Relaxed point defects in SiO2 (C2/c)

Each is one defect in a periodic cell, named by the atoms that it adds and removes. Nearby atoms may have rearranged, and its site needn't be the most stable one. Unless it was free, the lattice is the bulk crystal's, which may come from another functional.

One interstitial Cu atom (CuO48Si24, charge -1), loosely relaxed in r2SCAN:
73
Lattice="0 -9.7343 0 5.4785 -4.8672 -6.7682 8.3071 0 6.8049" pbc="T T T"
O 5.37 -13.435 -5.589
Si 6.823 -8.524 -5.647
O 5.228 -8.724 -5.529
O 7.686 -14.273 -4.591
O 7.57 -9.406 -4.51
Si 8.11 -10.918 -4.379
Si 8.126 -6.078 -4.381
O 4.756 -10.73 -3.891
O 4.574 -5.535 -3.908
O 7.839 -11.446 -2.885
O 7.851 -6.483 -2.849
Si 4.268 -11.011 -2.377
Si 4.247 -6.07 -2.414
O 4.697 -7.614 -2.288
O 2.682 -10.843 -2.166
O 2.684 -5.912 -2.079
O 4.684 -2.802 -2.065
O 9.546 -13.284 -1.99
O 9.522 -8.332 -1.989
Si 1.492 -9.821 -1.767
Si 1.452 -4.969 -1.653
Si 8.307 -12.328 -1.611
Si 8.256 -7.41 -1.583
O 5.024 -10.036 -1.323
O 11.962 -7.55 -1.278
O 5.091 -5.231 -1.318
O 7.015 -8.377 -1.237
O 7.079 -3.535 -1.175
Si 5.413 -8.487 -1.113
Si 5.492 -3.708 -0.995
O 8.732 -11.343 -0.411
O 1.95 -9.018 -0.422
O 8.622 -6.476 -0.334
O 1.85 -4.096 -0.349
O 4.906 -7.96 0.324
O 12.055 -5.527 0.347
O 12.045 -10.727 0.444
O 5.064 -3.277 0.496
Si 1.498 -8.504 1.03
Si 8.332 -10.867 1.094
O 6.551 -6.038 1.1
Cu 10.78 -6.807 1.209
Si 8.199 -6.139 1.232
O 6.72 -11.067 1.252
O 8.747 -9.362 1.339
O 1.9 -6.966 1.272
O 1.749 -2.116 1.383
O 8.698 -4.601 1.477
Si 5.39 -7.033 1.573
Si 12.403 -9.814 1.734
Si 12.43 -4.6 1.656
Si 5.498 -2.277 1.689
O 11.156 -3.694 2.017
O 4.201 -6.057 2.07
O 4.218 -1.364 2.058
O 9.066 -11.842 2.167
O 11.099 -9.189 2.33
Si 9.598 -8.287 2.343
Si 9.572 -3.612 2.395
O 8.278 -7.15 2.489
O 5.696 -8.077 2.77
O 5.931 -3.169 2.964
O 9.343 -8.78 3.939
O 9.391 -3.956 3.959
Si 5.611 -8.506 4.305
Si 5.616 -3.614 4.475
O 6.12 -0.301 4.499
O 6.078 -5.137 4.692
O 6.524 -7.628 5.303
O 8.538 -1.044 5.423
O 8.505 -5.909 5.481
Si 6.96 -1.145 5.59
Si 6.925 -6.118 5.67

One interstitial Cu atom (CuO48Si24, atomic moments summing to 0.6 μB), relaxed in r2SCAN:
73
Lattice="0 -9.7343 0 5.4785 -4.8672 -6.7682 8.3071 0 6.8049" pbc="T T T"
O 5.365 -13.454 -5.563
O 5.278 -8.695 -5.549
Si 4.132 -9.734 -5.057
O 7.717 -14.261 -4.635
O 7.622 -9.397 -4.55
Si 8.1 -10.925 -4.37
Si 8.147 -6.062 -4.387
O 4.724 -10.65 -3.863
O 4.55 -5.611 -3.908
O 7.754 -11.429 -2.879
O 7.835 -6.455 -2.852
Si 4.209 -6.088 -2.395
Si 4.265 -10.989 -2.35
O 2.673 -10.81 -2.181
O 4.649 -7.629 -2.221
O 9.524 -13.255 -2.094
O 2.628 -5.931 -2.128
O 4.678 -2.786 -2.079
O 9.494 -8.339 -2.022
Si 1.452 -9.844 -1.761
Si 1.41 -4.98 -1.666
Si 8.275 -12.336 -1.643
Si 8.248 -7.4 -1.605
O 11.952 -12.485 -1.361
O 5.025 -10.043 -1.276
O 11.91 -7.551 -1.263
O 5.04 -5.226 -1.31
O 6.999 -8.334 -1.209
O 7.065 -3.56 -1.179
Si 5.401 -8.491 -1.066
Si 12.36 -10.964 -1.035
Si 5.468 -3.704 -1.004
O 1.892 -8.96 -0.472
O 8.736 -11.374 -0.43
O 1.866 -4.078 -0.4
O 8.676 -6.489 -0.335
O 4.922 -7.993 0.395
O 12.05 -5.569 0.379
O 11.971 -10.643 0.498
O 5.045 -3.281 0.493
Si 1.49 -8.491 1.015
Cu 10.941 -7.108 1.023
Si 8.33 -10.915 1.07
O 6.561 -6.058 1.141
Si 1.401 -3.642 1.084
O 6.733 -11.109 1.247
Si 8.179 -6.041 1.153
O 8.722 -9.384 1.309
O 1.892 -6.953 1.263
O 8.722 -4.537 1.382
O 1.8 -2.104 1.355
Si 5.406 -7.065 1.632
Si 12.437 -4.633 1.681
Si 5.495 -2.298 1.694
O 11.162 -3.744 2.069
O 4.246 -1.361 2.096
O 9.125 -11.815 2.162
O 4.21 -6.134 2.167
O 11.182 -8.922 2.325
Si 9.545 -8.393 2.334
O 8.6 -6.994 2.397
Si 9.578 -3.605 2.39
O 5.886 -8.044 2.825
O 5.944 -3.2 2.959
O 9.242 -8.888 3.875
O 9.297 -4.003 3.924
Si 5.622 -8.488 4.344
Si 5.592 -3.628 4.466
O 6.119 -0.285 4.538
O 6.054 -5.146 4.715
O 8.467 -5.903 5.548
O 8.53 -1.086 5.458
Si 6.946 -1.154 5.61

One interstitial Cu atom (CuO48Si24, charge +2, atomic moments summing to 1 μB), relaxed in r2SCAN:
73
Lattice="0 -9.7343 0 5.4785 -4.8672 -6.7682 8.3071 0 6.8049" pbc="T T T"
O 5.31 -13.352 -5.543
O 5.41 -8.75 -5.45
Si 4.134 -9.663 -5.108
Si 4.121 -4.606 -5.068
O 7.664 -14.204 -4.626
O 7.892 -9.33 -4.642
Si 8.259 -10.882 -4.441
Si 8.105 -6 -4.429
O 4.526 -10.72 -3.942
O 4.643 -5.453 -3.797
O 7.928 -11.341 -2.942
O 7.843 -6.46 -2.908
Si 4.18 -10.993 -2.389
Si 4.246 -6.037 -2.348
O 4.696 -7.58 -2.21
O 9.501 -13.289 -2.08
O 2.611 -10.779 -2.137
O 9.528 -8.355 -2.073
O 2.655 -5.901 -2.148
O 4.551 -2.779 -1.979
Si 8.296 -12.294 -1.695
Si 1.385 -9.846 -1.68
Si 8.278 -7.401 -1.684
Si 1.426 -4.984 -1.668
O 11.906 -12.432 -1.381
O 5.073 -10.057 -1.412
O 7.032 -3.472 -1.289
O 7.058 -8.333 -1.222
O 5.047 -5.218 -1.177
Si 12.383 -10.928 -1.096
Si 5.456 -8.524 -1.147
O 11.933 -7.605 -1.146
Si 5.468 -3.674 -1.016
Si 12.38 -6.058 -0.943
O 8.732 -11.358 -0.452
O 1.837 -8.896 -0.457
O 8.764 -6.452 -0.45
O 1.892 -4.065 -0.43
O 11.921 -10.439 0.366
O 5.005 -8.149 0.371
O 11.998 -5.615 0.549
O 5.273 -3.329 0.608
Si 8.359 -10.871 1.032
Si 1.439 -8.415 1.028
Si 8.448 -6.141 1.073
Si 1.496 -3.625 1.067
O 6.742 -10.927 1.237
O 1.985 -6.905 1.244
O 8.847 -9.359 1.271
O 6.792 -6.354 1.301
O 1.838 -2.064 1.287
O 8.523 -4.555 1.481
Si 5.474 -7.342 1.649
Si 5.512 -2.096 1.679
Cu 6.294 -4.705 2.048
O 4.229 -1.257 2.047
O 9.039 -11.83 2.146
O 9.274 -6.968 2.149
O 4.421 -6.168 2.082
O 11.083 -3.769 2.078
O 11.25 -8.702 2.209
Si 9.669 -8.527 2.399
Si 9.533 -3.594 2.428
O 5.909 -8.259 2.873
O 5.975 -3.087 2.968
O 9.203 -8.932 3.881
O 9.219 -4.011 3.941
Si 5.602 -8.573 4.437
O 6.179 -5.104 4.502
Si 5.632 -3.573 4.551
O 6.059 -0.354 4.718
O 8.497 -5.948 5.525
O 8.476 -1.069 5.57

One interstitial Cu atom (CuO96Si48, charge +1), loosely relaxed in r2SCAN:
145
Lattice="5.4785 -9.7343 -6.7682 -5.4785 -9.7343 6.7682 -13.7856 0 -0.0367" pbc="T T T"
Si 0.054 -10.918 -5.752
Si -6.867 -8.48 -5.766
O -8.459 -8.62 -5.564
O -1.552 -10.991 -5.52
O 0.53 -9.406 -5.509
Si -2.813 -11.875 -5.099
Si -9.673 -9.578 -5.113
O 0.787 -11.888 -4.677
O 0.854 -6.961 -4.652
O -4.051 -10.99 -4.641
O -6.105 -9.377 -4.648
O 2.892 -8.632 -4.626
Si -5.657 -10.903 -4.424
Si 1.302 -8.49 -4.414
O -9.196 -10.532 -3.898
O -2.287 -8.085 -3.875
O -9.187 -5.619 -3.857
O -2.353 -12.821 -3.798
O 0.891 -13.852 -2.952
O -5.976 -6.529 -2.965
O -6.014 -11.367 -2.924
O 0.916 -8.951 -2.919
Si -9.584 -15.847 -2.375
Si -9.586 -10.997 -2.405
Si -2.67 -8.538 -2.378
Si -9.573 -6.088 -2.362
Si -2.691 -3.677 -2.353
Si -2.729 -13.332 -2.255
O -11.178 -15.699 -2.172
O -9.155 -12.531 -2.162
O -11.177 -10.845 -2.185
O -4.271 -8.436 -2.196
O -9.122 -7.623 -2.156
O -11.164 -5.961 -2.151
O -2.233 -14.866 -2.125
O -4.315 -13.242 -2.129
O -2.224 -10.071 -2.133
O -2.254 -5.213 -2.131
O -4.286 -3.538 -2.13
Si -5.503 -7.499 -1.769
Si -12.41 -14.764 -1.732
Si -5.559 -12.301 -1.689
Si -12.395 -9.892 -1.73
Si -12.403 -5.022 -1.724
Si -5.517 -2.589 -1.713
O -1.91 -17.334 -1.3
O 0.137 -15.7 -1.263
O -8.793 -14.952 -1.279
O -6.77 -13.264 -1.268
O -8.773 -10.095 -1.332
O -6.736 -8.424 -1.304
O -1.894 -7.639 -1.275
O 0.146 -5.96 -1.251
O -1.892 -2.787 -1.256
O -1.912 -12.463 -1.194
O 0.156 -10.829 -1.246
O -8.786 -5.194 -1.243
O -6.753 -3.523 -1.248
Si -8.364 -13.415 -1.054
Si -8.329 -8.568 -1.114
Si -1.45 -15.818 -1.032
Si -1.431 -10.929 -1.011
Si -1.447 -6.105 -1.046
Si -8.345 -3.654 -1.043
O -11.949 -18.689 -0.485
O -5.043 -16.248 -0.479
O -11.954 -13.806 -0.515
O -5.058 -11.38 -0.465
O -11.919 -8.959 -0.5
O -5.012 -6.577 -0.524
O -11.937 -4.078 -0.494
O -5.066 -1.643 -0.481
O -8.714 -17.82 0.444
O -8.73 -12.953 0.445
O -8.703 -8.162 0.408
O -1.825 -15.367 0.465
O -1.804 -10.488 0.486
O -1.828 -5.657 0.459
O -8.693 -3.182 0.487
O -1.836 -0.795 0.472
Si -5.42 -15.796 1.026
Si -12.316 -13.359 0.996
Si -5.428 -10.94 1.044
Si -12.291 -8.506 1.002
Si -5.321 -6.164 0.979
Si -12.303 -3.638 1.011
O -11.889 -16.684 1.214
O -7.012 -15.933 1.233
O -13.907 -13.496 1.218
O -11.871 -11.827 1.225
O -7.021 -11.077 1.248
O -13.881 -8.634 1.238
O -11.838 -6.971 1.215
O -6.964 -6.327 1.227
O -4.981 -4.601 1.235
O -13.892 -3.791 1.24
O -11.875 -2.1 1.249
O -4.976 -14.262 1.252
O -4.972 -9.406 1.265
Si -8.244 -16.875 1.668
Si -15.139 -14.43 1.669
Si -8.255 -12.022 1.68
Si -15.107 -9.574 1.689
Si -8.261 -7.279 1.655
Si -15.136 -4.727 1.656
O -9.485 -15.943 2.101
O -11.512 -14.259 2.08
O -2.59 -13.496 2.136
O -4.625 -11.832 2.128
O -9.481 -11.073 2.118
O -11.492 -9.397 2.095
O -4.568 -7.002 2.114
O -9.439 -6.249 2.069
Cu -7.303 -4.683 2.114
O -11.463 -4.538 2.077
O -2.595 -3.78 2.112
O -2.563 -8.654 2.176
Si -11.077 -15.795 2.301
Si -4.184 -13.368 2.349
Si -11.073 -10.937 2.321
Si -11.05 -6.079 2.307
Si -4.181 -3.661 2.324
Si -4.154 -8.547 2.367
O -7.793 -12.957 2.915
O -14.648 -10.523 2.913
O -7.79 -8.159 2.904
O -14.682 -5.662 2.891
O -4.563 -13.822 3.849
O -11.46 -11.395 3.82
O -11.41 -6.517 3.812
O -4.57 -8.973 3.86
Si -15.055 -10.963 4.409
Si -8.173 -8.56 4.428
O -16.646 -10.83 4.619
O -9.759 -8.412 4.63
O -14.622 -7.647 4.618
O -14.634 -12.503 4.652
O -7.721 -10.081 4.668
Si -17.888 -9.906 5.061
Si -10.984 -7.456 5.06
O -5.332 -10.849 5.534
O -14.253 -10.075 5.505
O -12.226 -8.386 5.486
Si -6.924 -10.991 5.747
Si -13.818 -8.533 5.711
